Relaxed crystal structures

Th2AsS (R-3m), relaxed in r2SCAN:
{"group": "R-3m", "cell": {"a": 4.167, "c": 20.177}, "sites": [["Th", "6c", 0, 0, 0.2466], ["As", "3a", 0, 0, 0], ["S", "3b", 0, 0, 0.5]]}

Pa2AsS (R-3m), relaxed in r2SCAN:
{"group": "R-3m", "cell": {"a": 4.033, "c": 19.12}, "sites": [["Pa", "6c", 0, 0, 0.2437], ["As", "3a", 0, 0, 0], ["S", "3b", 0, 0, 0.5]]}

Th2IrS (Cmcm), relaxed in r2SCAN:
{"group": "Cmcm", "cell": {"a": 3.935, "b": 23.419, "c": 4.154}, "sites": [["Th", "4c", 0, 0.4351, 0.25], ["Th", "4c", 0, 0.1857, 0.25], ["Ir", "4c", 0, 0.0507, 0.25], ["S", "4c", 0, 0.3108, 0.25]]}

Th2OsS (Cmcm), relaxed in r2SCAN:
{"group": "Cmcm", "cell": {"a": 3.955, "b": 23.276, "c": 4.117}, "sites": [["Th", "4c", 0, 0.4363, 0.25], ["Th", "4c", 0, 0.1829, 0.25], ["Os", "4c", 0, 0.0481, 0.25], ["S", "4c", 0, 0.3107, 0.25]]}

Th2IrS (I41/amd), relaxed in r2SCAN:
{"group": "I4_1/amd", "origin": 2, "cell": {"a": 5.959, "c": 11.475}, "sites": [["Th", "8e", 0, 0.25, 0.1107], ["Ir", "4a", 0, 0.75, 0.125], ["S", "4b", 0, 0.25, 0.375]]}

Pa2GeS (R-3m), relaxed in r2SCAN:
{"group": "R-3m", "cell": {"a": 4.045, "c": 19.334}, "sites": [["Pa", "6c", 0, 0, 0.2451], ["Ge", "3a", 0, 0, 0], ["S", "3b", 0, 0, 0.5]]}

Pa2GeS (P63/mmc), relaxed in r2SCAN:
{"group": "P6_3/mmc", "cell": {"a": 4.035, "c": 13.137}, "sites": [["Pa", "4f", "1/3", "2/3", 0.1117], ["Ge", "2d", "1/3", "2/3", 0.75], ["S", "2a", 0, 0, 0]]}

Pa2GeS (P4/mmm), relaxed in r2SCAN:
{"group": "P4/mmm", "cell": {"a": 4.024, "c": 5.687}, "sites": [["Pa", "1c", 0.5, 0.5, 0], ["Pa", "1b", 0, 0, 0.5], ["Ge", "1a", 0, 0, 0], ["S", "1d", 0.5, 0.5, 0.5]]}

Zr2BiS (R-3m), relaxed in r2SCAN:
{"group": "R-3m", "cell": {"a": 3.884, "c": 20.033}, "sites": [["Zr", "6c", 0, 0, 0.2286], ["Bi", "3a", 0, 0, 0], ["S", "3b", 0, 0, 0.5]]}

Pa2AsS (P4/mmm), relaxed in r2SCAN:
{"group": "P4/mmm", "cell": {"a": 4.006, "c": 5.661}, "sites": [["Pa", "1c", 0.5, 0.5, 0], ["Pa", "1b", 0, 0, 0.5], ["As", "1a", 0, 0, 0], ["S", "1d", 0.5, 0.5, 0.5]]}

Pa2GeS (I41/amd), relaxed in r2SCAN:
{"group": "I4_1/amd", "origin": 2, "cell": {"a": 5.686, "c": 11.359}, "sites": [["Pa", "8e", 0, 0.25, 0.1298], ["Ge", "4a", 0, 0.75, 0.125], ["S", "4b", 0, 0.25, 0.375]]}
